Relaxed point defects in Al4SiC4 (P63mc)

Each is one defect in a periodic cell, named by the atoms that it adds and removes. Nearby atoms may have rearranged, and its site needn't be the most stable one. Unless it was free, the lattice is the bulk crystal's, which may come from another functional.

One interstitial Zn atom (Al56C56Si14Zn, charge +1, atomic moments summing to 0.4 μB), loosely relaxed in r2SCAN:
127
Lattice="-6.5521 -5.6743 0 -8.1901 2.8371 0 -1.638 2.8371 -21.687" pbc="T T T"
Al -11.468 -0.935 -19.914
Al -8.188 -0.935 -19.914
Al -13.104 1.901 -19.92
Al -9.829 1.902 -19.918
Al -6.552 1.899 -19.916
Al -3.275 1.899 -19.914
Al -8.188 4.74 -19.919
C -8.19 -2.828 -19.603
C -13.106 0.011 -19.593
C -9.829 0.009 -19.604
C -6.55 0.008 -19.594
C -11.469 2.844 -19.594
C -8.191 2.847 -19.607
C -4.915 2.845 -19.604
Si -8.193 2.853 -17.753
Si -8.193 -2.821 -17.747
Si -13.105 0.017 -17.733
Si -9.832 0.012 -17.747
Si -6.547 0.01 -17.734
Si -11.472 2.847 -17.733
Si -4.915 2.847 -17.747
C -14.743 -0.932 -17.154
C -11.457 -0.936 -17.156
C -8.187 -0.931 -17.159
C -9.816 1.903 -17.157
C -6.549 1.914 -17.157
C -3.269 1.91 -17.156
C -13.098 1.906 -17.112
Al -14.713 -0.975 -15.206
Al -11.485 -0.984 -15.212
Al -8.206 -0.897 -15.212
Al -9.792 1.922 -15.208
Al -6.586 1.905 -15.209
Al -3.223 1.9 -15.21
Al -4.906 -0.941 -15.134
C -8.199 -2.828 -14.199
C -13.1 -0.057 -14.231
C -9.825 -0.007 -14.203
C -6.593 0.028 -14.224
C -3.22 0.021 -14.226
C -8.185 2.843 -14.181
C -4.901 2.837 -14.208
Al -6.636 -1.945 -13.271
Al -11.388 0.883 -13.27
Al -4.916 1.04 -13.266
Al -13.111 -1.895 -13.19
Al -9.832 -1.898 -13.196
Al -8.181 0.947 -13.195
Al -9.828 3.777 -13.194
Zn -4.914 -0.95 -11.986
C -13.089 -1.966 -11.256
C -9.828 -1.905 -11.257
C -6.531 -1.888 -11.258
C -11.492 0.941 -11.254
C -4.913 0.913 -11.252
C -8.254 0.951 -11.261
C -1.592 0.976 -11.26
Al -8.174 -2.825 -10.891
Al -9.856 -0.013 -10.892
Al -8.189 2.825 -10.883
Al -4.899 2.805 -10.885
Al -13.106 -0.147 -10.77
Al -6.669 0.063 -10.768
Al -3.155 0.054 -10.77
Al -9.827 -1.901 -9.062
Al -13.092 -1.954 -8.976
Al -6.549 -1.896 -8.972
Al -11.473 0.935 -8.978
Al -4.911 0.932 -8.972
Al -8.244 0.951 -8.976
Al -1.6 0.973 -8.978
C -11.443 -2.857 -8.714
C -8.188 -2.821 -8.716
C -13.106 -0.032 -8.717
C -9.849 -0.022 -8.715
C -6.571 0.006 -8.718
C -3.253 0 -8.718
C -8.19 2.828 -8.699
Si -4.91 -2.858 -6.84
Si -11.446 -2.847 -6.846
Si -8.194 -2.836 -6.847
Si -9.833 -0.026 -6.846
Si -6.556 -0.006 -6.84
Si -3.264 -0.008 -6.841
Si -8.187 2.825 -6.836
C -13.102 -1.907 -6.27
C -9.83 -1.905 -6.258
C -6.554 -1.902 -6.279
C -11.471 0.933 -6.279
C -8.198 0.929 -6.272
C -4.916 0.932 -6.279
C -1.641 0.938 -6.272
Al -13.106 -1.896 -4.302
Al -9.832 -1.894 -4.296
Al -6.555 -1.894 -4.306
Al -3.282 -1.893 -4.306
Al -8.197 0.942 -4.303
Al -4.919 0.943 -4.306
Al -1.642 0.947 -4.303
C -4.914 -2.836 -3.353
C -6.553 0 -3.353
C -3.277 0.002 -3.353
C -8.191 2.837 -3.353
C -11.467 -2.838 -3.349
C -8.189 -2.836 -3.35
C -9.831 0.002 -3.35
Al -9.827 -3.78 -2.32
Al -6.548 -3.778 -2.322
Al -11.463 -0.939 -2.321
Al -8.185 -0.943 -2.321
Al -4.911 -0.941 -2.323
Al -1.636 -0.942 -2.321
Al -6.548 1.895 -2.322
C -9.828 -3.77 -0.423
C -6.551 -3.771 -0.425
C -11.467 -0.933 -0.423
C -8.191 -0.934 -0.425
C -4.914 -0.934 -0.425
C -1.638 -0.934 -0.424
C -6.552 1.903 -0.425
Al -6.554 -5.664 -0.061
Al -11.467 -2.826 -0.064
Al -8.191 -2.827 -0.06
Al -4.916 -2.826 -0.062
Al -9.829 0.011 -0.063
Al -6.553 0.01 -0.062
Al -3.277 0.011 -0.06

One interstitial Zn atom (Al128C128Si32Zn, charge +2), relaxed in r2SCAN:
289
Lattice="13.1041 0 0 6.5521 11.3485 0 0 0 21.687" pbc="T T T"
Al 3.277 1.89 1.79
Al 6.553 1.891 1.794
Al 9.829 1.89 1.789
Al 13.105 1.891 1.794
Al 4.916 4.727 1.794
Al 8.192 4.728 1.788
Al 11.467 4.728 1.788
Al 14.743 4.727 1.794
Al 6.553 7.565 1.789
Al 9.829 7.564 1.788
Al 13.106 7.565 1.789
Al 16.381 7.565 1.791
Al 8.192 10.401 1.794
Al 11.466 10.401 1.794
Al 14.743 10.402 1.791
Al 18.019 10.402 1.791
C 3.277 0 2.122
C 1.64 2.835 2.122
C 4.913 2.835 2.122
C 8.192 2.836 2.118
C 11.465 2.836 2.118
C 3.277 5.673 2.12
C 6.554 5.673 2.118
C 9.829 5.673 2.122
C 13.103 5.673 2.118
C 4.914 8.51 2.121
C 8.191 8.508 2.118
C 11.467 8.508 2.118
C 14.743 8.51 2.121
C 6.553 11.347 2.12
C 13.105 11.347 2.12
C 16.381 11.347 2.121
Si 0.003 -0.001 3.977
Si 3.278 0.001 3.979
Si 6.554 -0.001 3.977
Si 1.642 2.835 3.979
Si 4.915 2.835 3.979
Si 8.196 2.839 3.974
Si 11.465 2.838 3.974
Si 3.279 5.673 3.977
Si 6.558 5.675 3.974
Si 9.831 5.673 3.979
Si 13.103 5.675 3.973
Si 4.914 8.511 3.979
Si 8.192 8.506 3.974
Si 11.468 8.506 3.974
Si 14.746 8.512 3.979
Si 16.383 11.345 3.979
C 3.28 1.891 4.585
C 6.56 1.894 4.568
C 9.832 1.891 4.576
C 13.104 1.895 4.568
C 4.922 4.731 4.568
C 8.194 4.729 4.579
C 11.47 4.729 4.579
C 14.742 4.731 4.568
C 6.555 7.566 4.577
C 9.832 7.566 4.579
C 13.109 7.566 4.576
C 16.384 7.564 4.577
C 8.194 10.398 4.568
C 11.469 10.398 4.568
C 14.744 10.404 4.577
C 18.024 10.404 4.576
Al 3.279 1.889 6.546
Al 6.586 1.915 6.512
Al 9.83 1.895 6.531
Al 13.073 1.916 6.511
Al 4.954 4.741 6.512
Al 8.199 4.731 6.535
Al 11.46 4.731 6.535
Al 14.705 4.742 6.511
Al 6.558 7.56 6.531
Al 9.83 7.554 6.535
Al 13.101 7.561 6.53
Al 16.382 7.575 6.53
Al 8.198 10.358 6.511
Al 11.462 10.358 6.511
Al 14.754 10.394 6.53
Al 18.009 10.395 6.53
C 4.927 2.841 7.52
C 8.194 2.835 7.528
C 11.464 2.836 7.527
C 14.732 2.842 7.521
C 6.556 5.674 7.528
C 9.829 5.672 7.532
C 13.103 5.674 7.527
C 16.381 5.704 7.502
C 4.917 8.509 7.528
C 8.191 8.505 7.527
C 11.468 8.505 7.527
C 14.743 8.508 7.528
C 9.83 11.332 7.521
C 13.133 11.33 7.502
C 16.381 11.347 7.528
C 19.631 11.33 7.502
Al 1.502 0.863 8.449
Al 5.052 0.862 8.45
Al 3.275 3.939 8.449
Al 8.212 0.946 8.534
Al 11.448 0.947 8.533
Al 6.556 3.781 8.536
Al 9.829 3.782 8.537
Al 13.101 3.782 8.536
Al 4.928 6.633 8.534
Al 8.192 6.615 8.538
Al 11.465 6.616 8.537
Al 14.73 6.633 8.534
Al 6.547 9.435 8.534
Al 9.829 9.449 8.536
Al 13.112 9.434 8.533
Al 16.382 9.454 8.536
Zn 3.277 1.888 9.743
C 1.663 0.956 10.43
C 4.89 0.955 10.432
C 3.275 3.752 10.43
C 13.097 9.461 10.45
C 16.38 9.453 10.446
C 8.181 0.944 10.45
C 11.477 0.944 10.45
C 6.59 3.8 10.453
C 9.828 3.779 10.452
C 13.066 3.802 10.453
C 4.91 6.606 10.45
C 8.19 6.615 10.452
C 11.464 6.616 10.452
C 14.744 6.607 10.45
C 9.827 9.408 10.452
C 6.559 9.461 10.45
Al 0.008 0.001 10.826
Al 6.547 0.001 10.826
Al 8.202 2.835 10.815
Al 11.456 2.836 10.815
Al 3.276 5.663 10.827
Al 6.559 5.679 10.815
Al 9.828 5.67 10.805
Al 13.097 5.681 10.815
Al 4.914 8.509 10.804
Al 8.186 8.497 10.815
Al 11.471 8.498 10.815
Al 14.744 8.509 10.804
Al 16.382 11.344 10.804
Al 5.03 2.902 10.959
Al 14.627 2.901 10.959
Al 9.828 11.21 10.959
Al 8.2 0.94 12.648
Al 11.459 0.941 12.648
Al 9.828 3.785 12.65
Al 4.918 6.625 12.648
Al 8.196 6.613 12.65
Al 11.461 6.613 12.65
Al 14.739 6.625 12.648
Al 6.548 9.447 12.648
Al 13.11 9.446 12.648
Al 16.381 9.453 12.638
Al 6.607 3.81 12.734
Al 13.049 3.81 12.734
Al 9.829 9.389 12.734
Al 1.634 0.939 12.793
Al 4.92 0.939 12.788
Al 3.276 3.786 12.794
C 4.937 2.846 12.99
C 8.207 2.825 12.987
C 11.451 2.825 12.988
C 14.721 2.847 12.99
C 3.277 5.678 12.968
C 6.553 5.689 12.988
C 9.829 5.671 12.983
C 13.104 5.689 12.987
C 8.176 8.498 12.987
C 11.483 8.498 12.988
C 14.747 8.51 12.972
C 18.016 8.511 12.972
C 6.549 11.342 12.968
C 9.83 11.319 12.99
C 13.11 11.342 12.967
C 16.382 11.341 12.972
Si 9.828 5.67 14.846
Si 16.379 5.692 14.845
Si 14.747 8.51 14.837
Si 18.013 8.51 14.837
Si 13.122 11.334 14.845
Si 16.38 11.338 14.837
Si 19.638 11.334 14.845
Si 4.932 2.844 14.87
Si 8.207 2.822 14.85
Si 11.449 2.823 14.851
Si 14.722 2.844 14.87
Si 6.55 5.689 14.851
Si 13.103 5.69 14.85
Si 8.172 8.497 14.85
Si 11.483 8.498 14.851
Si 9.829 11.321 14.87
C 1.636 0.939 15.411
C 4.914 0.94 15.412
C 8.19 0.933 15.431
C 11.463 0.933 15.431
C 3.274 3.779 15.411
C 6.557 3.781 15.426
C 9.826 3.776 15.439
C 13.095 3.782 15.426
C 4.906 6.619 15.431
C 8.187 6.615 15.439
C 11.465 6.615 15.439
C 14.745 6.62 15.431
C 9.826 9.443 15.426
C 6.544 9.454 15.431
C 13.109 9.454 15.431
C 16.379 9.452 15.426
Al 1.633 0.939 17.39
Al 4.919 0.939 17.39
Al 8.193 0.939 17.395
Al 11.464 0.94 17.395
Al 3.276 3.785 17.39
Al 6.56 3.784 17.394
Al 9.828 3.781 17.4
Al 13.097 3.784 17.394
Al 4.913 6.621 17.396
Al 8.192 6.615 17.4
Al 11.465 6.616 17.4
Al 14.743 6.621 17.396
Al 9.828 9.444 17.394
Al 6.549 9.452 17.396
Al 13.108 9.452 17.396
Al 16.381 9.454 17.39
C 1.639 2.834 18.348
C 4.915 2.834 18.348
C 9.829 11.345 18.349
C 8.19 2.834 18.362
C 11.467 2.834 18.362
C 3.277 5.671 18.359
C 6.552 5.671 18.362
C 9.829 5.671 18.368
C 13.105 5.671 18.362
C 4.915 8.509 18.363
C 8.191 8.509 18.362
C 11.467 8.509 18.362
C 14.743 8.509 18.363
C 6.553 11.346 18.359
C 13.104 11.346 18.359
C 16.381 11.346 18.363
Al 3.277 1.889 19.376
Al 6.554 1.888 19.381
Al 9.829 1.888 19.383
Al 13.104 1.888 19.381
Al 4.915 4.727 19.381
Al 8.191 4.726 19.385
Al 11.466 4.726 19.385
Al 14.743 4.727 19.381
Al 6.552 7.563 19.384
Al 9.829 7.562 19.386
Al 13.105 7.563 19.384
Al 16.381 7.567 19.383
Al 8.19 10.4 19.381
Al 11.468 10.4 19.381
Al 14.746 10.399 19.383
Al 18.016 10.399 19.383
C 3.278 1.89 21.282
C 6.553 1.891 21.286
C 9.83 1.891 21.288
C 13.107 1.891 21.287
C 4.916 4.727 21.287
C 8.192 4.728 21.289
C 11.468 4.728 21.289
C 14.744 4.727 21.287
C 6.554 7.565 21.288
C 9.83 7.565 21.289
C 13.106 7.565 21.288
C 16.382 7.565 21.288
C 8.192 10.403 21.287
C 11.468 10.402 21.287
C 14.744 10.402 21.288
C 18.02 10.402 21.288
Al 3.277 -0.001 21.645
Al 9.829 -0.001 21.645
Al 1.64 2.835 21.645
Al 4.915 2.835 21.645
Al 8.191 2.836 21.644
Al 11.467 2.836 21.644
Al 3.277 5.673 21.647
Al 6.553 5.673 21.644
Al 9.829 5.673 21.645
Al 13.106 5.673 21.645
Al 4.916 8.51 21.645
Al 8.191 8.51 21.645
Al 11.467 8.51 21.644
Al 14.743 8.51 21.645
Al 6.553 11.347 21.646
Al 13.105 11.347 21.646

One interstitial Ni atom (Al56C56NiSi14, charge +2, atomic moments summing to 1.4 μB), loosely relaxed in r2SCAN:
127
Lattice="-6.5521 -5.6743 0 -8.1901 2.8371 0 -1.638 2.8371 -21.687" pbc="T T T"
Al -11.47 -0.938 -19.931
Al -8.194 -0.939 -19.932
Al -13.108 1.899 -19.932
Al -9.832 1.898 -19.933
Al -6.556 1.898 -19.932
Al -3.279 1.898 -19.931
Al -8.193 4.735 -19.933
C -8.193 -2.832 -19.613
C -13.108 0.005 -19.611
C -9.832 0.005 -19.612
C -6.556 0.005 -19.611
C -11.469 2.842 -19.611
C -8.193 2.841 -19.612
C -4.918 2.841 -19.614
Si -8.195 -2.83 -17.755
Si -13.108 0.007 -17.752
Si -9.833 0.006 -17.754
Si -6.557 0.006 -17.752
Si -11.469 2.846 -17.753
Si -8.194 2.844 -17.755
Si -4.917 2.844 -17.756
C -14.743 -0.939 -17.164
C -11.462 -0.94 -17.165
C -8.191 -0.937 -17.163
C -13.101 1.901 -17.161
C -9.823 1.899 -17.164
C -6.549 1.904 -17.165
C -3.273 1.905 -17.164
Al -14.728 -0.959 -15.215
Al -11.466 -0.963 -15.217
Al -8.2 -0.93 -15.214
Al -4.908 -0.943 -15.212
Al -9.811 1.908 -15.215
Al -6.562 1.894 -15.215
Al -3.252 1.897 -15.215
C -8.19 -2.835 -14.207
C -13.102 -0.028 -14.238
C -9.829 -0.009 -14.206
C -6.571 0.013 -14.233
C -3.249 0.013 -14.234
C -8.187 2.836 -14.204
C -4.908 2.835 -14.208
Al -6.58 -1.905 -13.267
Al -11.442 0.923 -13.269
Al -4.911 0.972 -13.264
Al -13.107 -1.9 -13.209
Al -9.832 -1.899 -13.199
Al -8.194 0.947 -13.207
Al -9.821 3.786 -13.211
Ni -4.903 -0.958 -11.75
C -13.084 -1.968 -11.277
C -9.827 -1.902 -11.263
C -6.52 -1.881 -11.276
C -4.906 0.908 -11.273
C -11.488 0.951 -11.275
C -8.25 0.957 -11.274
C -1.578 0.989 -11.28
Al -8.173 -2.813 -10.892
Al -9.851 -0.008 -10.893
Al -8.186 2.831 -10.881
Al -4.897 2.806 -10.888
Al -13.111 -0.164 -10.761
Al -6.674 0.08 -10.769
Al -3.141 0.086 -10.766
Al -9.826 -1.895 -9.066
Al -13.088 -1.951 -8.957
Al -6.545 -1.888 -8.961
Al -11.472 0.944 -8.973
Al -4.908 0.934 -8.961
Al -8.241 0.954 -8.97
Al -1.593 0.982 -8.961
C -11.439 -2.854 -8.726
C -8.185 -2.812 -8.727
C -13.103 -0.029 -8.723
C -9.849 -0.015 -8.729
C -6.569 0.014 -8.724
C -3.246 0.009 -8.725
C -8.186 2.832 -8.71
Si -11.442 -2.846 -6.851
Si -8.192 -2.825 -6.852
Si -9.835 -0.02 -6.853
Si -4.91 -2.854 -6.842
Si -6.558 0.003 -6.841
Si -3.259 -0.002 -6.842
Si -8.186 2.83 -6.84
C -13.099 -1.905 -6.284
C -9.829 -1.898 -6.273
C -6.551 -1.894 -6.29
C -11.472 0.938 -6.29
C -8.201 0.936 -6.282
C -4.914 0.934 -6.291
C -1.638 0.947 -6.284
Al -13.104 -1.896 -4.312
Al -9.833 -1.891 -4.307
Al -6.555 -1.89 -4.314
Al -3.282 -1.892 -4.315
Al -8.198 0.944 -4.311
Al -4.918 0.943 -4.316
Al -1.642 0.951 -4.312
C -11.467 -2.839 -3.361
C -8.19 -2.833 -3.36
C -4.915 -2.836 -3.365
C -9.832 0.004 -3.36
C -6.553 0.002 -3.362
C -3.277 0.002 -3.363
C -8.192 2.84 -3.364
Al -9.828 -3.781 -2.336
Al -6.549 -3.776 -2.337
Al -11.464 -0.94 -2.337
Al -8.187 -0.942 -2.336
Al -4.911 -0.942 -2.337
Al -1.636 -0.941 -2.336
Al -6.549 1.896 -2.337
C -9.831 -3.775 -0.435
C -6.554 -3.774 -0.436
C -11.469 -0.937 -0.436
C -8.193 -0.937 -0.435
C -4.917 -0.937 -0.437
C -1.64 -0.937 -0.435
C -6.555 1.9 -0.436
Al -11.468 -2.831 -0.077
Al -8.192 -2.832 -0.074
Al -4.916 -2.831 -0.076
Al -9.83 0.006 -0.077
Al -6.554 0.006 -0.073
Al -3.278 0.005 -0.074
Al -8.192 2.844 -0.075

One interstitial Ni atom (Al56C56NiSi14), loosely relaxed in r2SCAN:
127
Lattice="-6.5521 -5.6743 0 -8.1901 2.8371 0 -1.638 2.8371 -21.687" pbc="T T T"
Al -11.45 -0.955 -19.959
Al -6.552 1.909 -19.953
Al -3.296 1.883 -19.959
Al -8.194 -0.941 -19.904
Al -13.104 1.893 -19.904
Al -9.832 1.892 -19.912
Al -8.193 4.722 -19.913
C -8.208 -2.847 -19.609
C -13.094 -0.013 -19.611
C -9.834 0.001 -19.59
C -6.554 0.016 -19.607
C -11.469 2.839 -19.587
C -8.193 2.831 -19.589
C -4.916 2.837 -19.589
Si -8.283 -2.904 -17.772
Si -13.015 -0.077 -17.776
Si -6.558 0.121 -17.761
Si -9.838 0.02 -17.723
Si -11.465 2.847 -17.72
Si -8.202 2.82 -17.724
Si -4.918 2.841 -17.725
C -11.443 -0.956 -17.117
C -8.236 -0.822 -17.125
C -9.833 1.894 -17.123
C -6.544 1.926 -17.118
C -3.291 1.885 -17.114
C -13.054 1.984 -17.124
C -8.189 4.623 -17.13
Ni -6.555 -1.93 -16.84
Al -9.824 1.895 -15.156
Al -14.741 -0.941 -15.141
Al -11.459 -0.938 -15.146
Al -8.177 -0.928 -15.144
Al -4.918 -0.934 -15.141
Al -6.55 1.897 -15.149
Al -3.271 1.89 -15.146
C -9.825 0.005 -14.167
C -3.277 0.003 -14.169
C -8.191 2.841 -14.168
C -4.912 2.84 -14.179
C -8.206 -2.842 -14.149
C -13.088 -0.005 -14.148
C -6.551 0.027 -14.14
Al -13.1 -1.893 -13.158
Al -9.831 -1.895 -13.16
Al -6.556 -1.89 -13.163
Al -11.462 0.94 -13.16
Al -8.191 0.959 -13.156
Al -4.922 0.956 -13.156
Al -9.842 3.779 -13.157
C -9.829 -1.895 -11.25
C -6.551 -1.896 -11.253
C -13.102 -1.899 -11.249
C -11.464 0.942 -11.249
C -8.19 0.942 -11.247
C -4.91 0.943 -11.248
C -1.636 0.939 -11.248
Al -8.188 -2.841 -10.902
Al -13.101 -0.004 -10.903
Al -9.826 -0.003 -10.897
Al -6.549 -0.002 -10.901
Al -3.273 -0.004 -10.895
Al -8.188 2.834 -10.895
Al -4.911 2.834 -10.891
Al -13.103 -1.893 -9.063
Al -9.827 -1.893 -9.064
Al -6.551 -1.893 -9.068
Al -11.465 0.944 -9.067
Al -8.189 0.943 -9.066
Al -4.912 0.943 -9.063
Al -1.636 0.944 -9.066
C -11.463 -2.838 -8.731
C -8.187 -2.838 -8.734
C -13.102 -0.001 -8.734
C -9.826 -0.001 -8.732
C -6.55 -0.001 -8.734
C -3.273 -0.001 -8.732
C -8.187 2.836 -8.732
Si -11.462 -2.843 -6.875
Si -8.185 -2.842 -6.877
Si -4.909 -2.842 -6.877
Si -9.823 -0.005 -6.876
Si -6.547 -0.007 -6.877
Si -3.271 -0.006 -6.876
Si -8.185 2.832 -6.876
C -13.106 -1.899 -6.275
C -9.831 -1.899 -6.277
C -6.554 -1.9 -6.276
C -11.468 0.937 -6.276
C -8.191 0.938 -6.277
C -4.916 0.938 -6.276
C -1.64 0.939 -6.277
Al -13.109 -1.895 -4.321
Al -9.836 -1.891 -4.323
Al -6.559 -1.898 -4.323
Al -3.281 -1.895 -4.322
Al -8.19 0.943 -4.324
Al -4.921 0.942 -4.322
Al -1.643 0.944 -4.323
C -11.467 -2.839 -3.339
C -8.193 -2.837 -3.34
C -4.916 -2.837 -3.34
C -9.828 0 -3.34
C -6.554 -0.002 -3.339
C -3.277 -0.001 -3.337
C -8.192 2.836 -3.339
Al -9.824 -3.778 -2.336
Al -6.548 -3.781 -2.333
Al -11.465 -0.945 -2.334
Al -8.189 -0.945 -2.333
Al -4.916 -0.945 -2.335
Al -1.633 -0.949 -2.336
Al -6.55 1.893 -2.333
C -9.824 -3.777 -0.428
C -6.551 -3.78 -0.425
C -11.47 -0.946 -0.426
C -8.194 -0.943 -0.427
C -4.92 -0.939 -0.428
C -1.642 -0.948 -0.428
C -6.556 1.895 -0.424
Al -11.47 -2.836 -0.074
Al -8.183 -2.831 -0.074
Al -4.916 -2.836 -0.068
Al -9.835 -0.009 -0.074
Al -6.564 0.004 -0.073
Al -3.28 0.002 -0.095
Al -8.194 2.841 -0.074

One interstitial Co atom (Al56C56CoSi14, charge +3, atomic moments summing to 1.4 μB), loosely relaxed in r2SCAN:
127
Lattice="-6.5521 -5.6743 0 -8.1901 2.8371 0 -1.638 2.8371 -21.687" pbc="T T T"
Al -11.474 -0.936 -19.929
Al -8.198 -0.936 -19.932
Al -13.112 1.901 -19.926
Al -9.835 1.901 -19.933
Al -6.56 1.901 -19.929
Al -3.283 1.901 -19.931
Al -8.198 4.738 -19.932
C -8.194 -2.831 -19.617
C -13.109 0.005 -19.615
C -9.833 0.006 -19.618
C -6.557 0.006 -19.615
C -11.469 2.843 -19.616
C -8.195 2.843 -19.619
C -4.919 2.842 -19.618
Si -8.192 -2.831 -17.753
Si -13.104 -0.001 -17.751
Si -9.828 0.004 -17.754
Si -11.463 2.844 -17.751
Si -8.192 2.844 -17.756
Si -4.915 2.841 -17.753
Si -6.554 0.007 -17.75
C -14.743 -0.941 -17.17
C -11.457 -0.942 -17.173
C -8.188 -0.939 -17.173
C -13.098 1.897 -17.179
C -9.819 1.896 -17.169
C -6.551 1.905 -17.171
C -3.272 1.904 -17.174
Al -14.726 -0.964 -15.214
Al -11.462 -0.969 -15.218
Al -8.205 -0.932 -15.217
Al -4.907 -0.947 -15.234
Al -9.808 1.908 -15.212
Al -6.564 1.896 -15.215
Al -3.246 1.899 -15.22
C -13.098 -0.034 -14.265
C -6.575 0.013 -14.262
C -3.245 0.015 -14.261
C -8.188 -2.836 -14.215
C -9.829 -0.01 -14.213
C -8.185 2.834 -14.203
C -4.906 2.832 -14.218
Al -6.555 -1.892 -13.301
Al -11.463 0.937 -13.298
Al -4.913 0.942 -13.301
Al -13.099 -1.902 -13.212
Al -9.834 -1.904 -13.202
Al -8.19 0.939 -13.208
Al -9.822 3.791 -13.215
Co -4.887 -0.973 -11.726
C -13.078 -1.969 -11.272
C -9.838 -1.915 -11.258
C -6.5 -1.857 -11.314
C -8.25 0.948 -11.267
C -4.914 0.871 -11.318
C -11.496 0.966 -11.3
C -1.572 1.003 -11.275
Al -8.159 -2.788 -10.882
Al -9.858 -0.01 -10.897
Al -8.186 2.829 -10.885
Al -4.906 2.775 -10.874
Al -13.142 -0.168 -10.737
Al -6.665 0.086 -10.74
Al -3.156 0.13 -10.741
Al -9.83 -1.894 -9.072
Al -11.469 0.946 -8.958
Al -8.255 0.957 -8.971
Al -1.58 0.989 -8.955
Al -13.086 -1.96 -8.947
Al -6.545 -1.885 -8.861
Al -4.909 0.931 -8.83
C -11.437 -2.855 -8.718
C -8.188 -2.808 -8.721
C -13.101 -0.033 -8.721
C -9.854 -0.019 -8.721
C -6.579 0.019 -8.716
C -3.237 0.012 -8.721
C -8.185 2.831 -8.702
Si -4.902 -2.858 -6.838
Si -11.442 -2.829 -6.842
Si -8.205 -2.829 -6.845
Si -9.83 -0.022 -6.849
Si -6.573 0.008 -6.83
Si -3.246 -0.01 -6.836
Si -8.185 2.831 -6.836
C -13.098 -1.9 -6.279
C -9.831 -1.897 -6.264
C -6.554 -1.895 -6.301
C -11.468 0.935 -6.289
C -8.202 0.939 -6.275
C -4.913 0.936 -6.306
C -1.639 0.947 -6.279
Al -13.107 -1.894 -4.311
Al -9.834 -1.89 -4.304
Al -6.557 -1.892 -4.322
Al -3.279 -1.892 -4.315
Al -8.203 0.946 -4.309
Al -4.918 0.946 -4.324
Al -1.64 0.951 -4.312
C -11.47 -2.838 -3.361
C -8.19 -2.833 -3.36
C -4.917 -2.833 -3.366
C -9.833 0.004 -3.354
C -6.554 0.003 -3.369
C -3.28 0.004 -3.367
C -8.193 2.84 -3.36
Al -9.833 -3.781 -2.344
Al -6.55 -3.774 -2.344
Al -11.465 -0.937 -2.342
Al -8.185 -0.944 -2.343
Al -4.914 -0.938 -2.347
Al -1.638 -0.94 -2.342
Al -6.549 1.895 -2.345
C -9.831 -3.775 -0.439
C -6.554 -3.774 -0.438
C -11.469 -0.937 -0.437
C -8.192 -0.938 -0.438
C -4.916 -0.937 -0.44
C -1.641 -0.937 -0.437
C -6.555 1.899 -0.438
Al -11.465 -2.833 -0.073
Al -8.189 -2.835 -0.073
Al -4.912 -2.833 -0.072
Al -9.827 0.004 -0.074
Al -6.55 0.003 -0.073
Al -3.275 0.004 -0.071
Al -8.188 2.841 -0.074
